Relaxed surfaces of PbRbSi2Au3Te6 (P312)

Miller indices refer to the conventional cell with roughly a = 7.7 Å, c = 8.6 Å. A slab's termination, or an adsorbate's site, needn't be the most stable one. Unless it was free, the lattice is the bulk crystal's, which may come from another functional.

A (10-10) slab (6 Au, 2 Pb, 2 Rb, 4 Si and 12 Te atoms), relaxed in r2SCAN+rVV10 with the first 9 atoms held:
26
Lattice="7.6677 0 0 0 8.35 0 0 0 27.2953" pbc="T T F"
Au 1.633 4.175 11.762
Au 6.035 4.175 11.762
Te 2.59 1.887 12.577
Te 5.078 6.463 12.577
Pb 0 0 12.705
Au 0 4.175 14.59
Rb 3.834 4.175 14.918
Te 6.484 1.887 15.012
Te 1.184 6.463 15.012
Rb 0 4.175 8.107
Te 2.804 1.813 8.31
Te 4.864 6.537 8.31
Au 3.834 4.175 8.453
Si 3.826 1.175 10.48
Si 3.842 7.176 10.48
Te 6.282 1.881 10.554
Te 1.386 6.469 10.554
Si 7.654 1.172 17.124
Te 2.484 1.749 17.118
Te 5.184 6.601 17.118
Si 0.014 7.178 17.124
Au 2.081 4.093 18.171
Au 5.587 4.257 18.171
Pb 3.834 0 19.233
Te 6.441 2.017 19.175
Te 1.227 6.333 19.175

A (11-20) slab (9 Au, 3 Pb, 3 Rb, 6 Si and 18 Te atoms), relaxed in r2SCAN+rVV10 with the first 15 atoms held:
39
Lattice="8.35 0 0 0 13.2809 0 0 0 28.4241" pbc="T T F"
Au 4.175 1.271 12.011
Au 4.175 7.911 12.579
Te 1.887 6.675 12.806
Te 1.887 2.086 12.968
Te 1.887 11.161 13.028
Si 1.18 0 14.212
Si 7.17 0 14.212
Rb 4.175 4.427 14.212
Pb 0 8.854 14.212
Au 4.175 10.739 14.212
Te 6.463 11.161 15.396
Te 6.463 2.086 15.456
Te 6.463 6.675 15.618
Au 4.175 7.911 15.845
Au 4.175 1.271 16.413
Te 6.431 6.357 8.048
Au 4.182 7.473 8.64
Te 1.838 8.543 8.901
Te 2.187 4.468 9.364
Rb 4.201 10.903 10.162
Pb 0.148 2.368 10.431
Si 7.268 6.508 10.35
Si 1.258 6.638 10.363
Au 4.408 4.17 10.693
Te 6.504 8.594 11.611
Te 6.465 0.069 11.79
Te 6.769 4.433 11.795
Te 1.885 0.069 16.634
Te 1.581 4.433 16.629
Te 1.846 8.594 16.814
Au 3.942 4.17 17.731
Pb 8.202 2.368 17.994
Si 1.082 6.508 18.074
Si 7.092 6.638 18.061
Rb 4.149 10.903 18.262
Te 6.163 4.468 19.061
Te 6.512 8.543 19.523
Au 4.168 7.473 19.784
Te 1.919 6.357 20.376

A (21-30) slab (15 Au, 5 Pb, 5 Rb, 10 Si and 30 Te atoms), relaxed in r2SCAN+rVV10 with the first 32 atoms held:
65
Lattice="8.35 0 0 0 20.2869 0 0 0 30.7187" pbc="T T F"
Te 1.887 14.984 12.729
Si 1.18 1.449 12.861
Si 7.17 1.449 12.861
Te 6.463 8.27 12.98
Au 4.175 9.526 12.97
Au 4.175 19.24 13.342
Te 6.463 3.732 13.689
Pb 0 17.389 13.698
Te 1.887 10.507 13.755
Te 6.463 19.878 14.425
Rb 4.175 13.042 14.534
Te 1.887 6.389 14.609
Au 4.175 3.113 14.782
Te 1.887 1.942 15.239
Si 1.18 8.694 15.371
Si 7.17 8.694 15.371
Te 6.463 15.515 15.49
Au 4.175 16.772 15.48
Au 4.175 6.199 15.851
Pb 0 4.347 16.208
Te 6.463 10.977 16.199
Te 1.887 17.753 16.265
Te 6.463 6.836 16.935
Rb 4.175 0 17.044
Te 1.887 13.634 17.119
Au 4.175 10.358 17.292
Te 1.887 9.187 17.749
Si 1.18 15.94 17.881
Si 7.17 15.94 17.881
Te 6.463 2.473 18
Au 4.175 3.73 17.989
Au 4.175 13.444 18.361
Te 6.495 13.67 8.13
Au 4.269 14.918 8.521
Te 1.951 16.066 8.57
Rb 4.252 18.77 9.424
Te 2.24 12.123 9.789
Si 7.339 14.309 10.34
Si 1.324 14.457 10.332
Te 6.531 1.171 10.471
Au 4.153 2.071 10.907
Te 1.777 3.074 11.079
Pb 0.162 10.288 11.205
Au 4.459 12.103 11.154
Te 6.548 16.579 11.189
Rb 4.138 5.65 11.793
Te 1.884 19.392 12.12
Te 6.823 12.573 12.183
Au 4.256 15.97 12.261
Pb 8.312 11.742 18.579
Te 6.593 18.271 18.711
Te 1.841 4.566 18.803
Te 1.643 0.439 19.438
Te 6.404 14.124 19.497
Au 4.232 17.579 19.553
Rb 4.175 7.038 19.83
Te 2.029 16.37 20.205
Si 1.109 2.746 20.445
Si 7.121 2.854 20.412
Au 4.014 0.391 20.54
Pb 8.332 18.892 21.166
Te 6.556 5 21.506
Te 6.244 0.888 21.789
Au 4.2 4.017 21.944
Te 1.933 3.077 22.732

A (20-21) slab (12 Au, 4 Pb, 4 Rb, 8 Si and 24 Te atoms), relaxed in r2SCAN+rVV10 with the first 26 atoms held:
52
Lattice="7.6677 0 0 3.8339 17.9719 0 0 0 30.755" pbc="T T F"
Si 3.834 6.402 12.744
Te 5.018 12.095 12.726
Te 6.262 7.046 13.038
Te 5.078 2.782 13.549
Te 10.317 15.601 14.121
Pb 7.668 4.488 14.365
Au 3.834 17.883 14.575
Te 9.073 11.299 14.729
Te 2.59 6.288 14.943
Rb 7.668 17.762 14.879
Au 6.035 8.716 15.032
Au 9.301 8.716 15.032
Si 3.834 11.968 14.958
Te 1.184 1.882 15.812
Si 3.834 14.161 15.829
Te 6.262 14.805 16.123
Te 5.078 10.541 16.634
Te 6.484 5.389 17.206
Pb 7.668 12.247 17.45
Au 7.668 7.671 17.66
Te 5.24 1.086 17.814
Si 7.668 1.756 18.043
Rb 3.834 7.549 17.965
Te 10.257 14.047 18.029
Au 6.035 16.475 18.117
Au 9.301 16.475 18.117
Te 6.609 17.767 7.965
Rb 7.658 2.051 8.608
Au 3.775 1.969 8.944
Te 4.806 4.272 9.587
Si 7.419 16.047 9.669
Te 9.811 17.151 10.076
Te 2.831 7.792 10.928
Pb 3.759 14.911 11.282
Rb 7.693 9.983 11.474
Te 1.344 3.61 11.664
Si 3.825 4.208 11.855
Au 3.845 9.943 11.91
Au 5.935 0.908 11.986
Te 6.159 16.549 11.962
Au 1.43 1.025 12.074
Si 7.683 3.93 18.872
Te 2.536 4.418 18.924
Te 8.814 9.557 19.012
Te 1.239 0.295 19.738
Pb 3.832 2.072 20.362
Au 2.252 6.165 20.83
Au 6.113 6.556 20.991
Si 7.633 8.563 20.986
Te 6.584 3.986 21.118
Te 5.261 9.032 21.304
Te 9.21 7.811 22.705
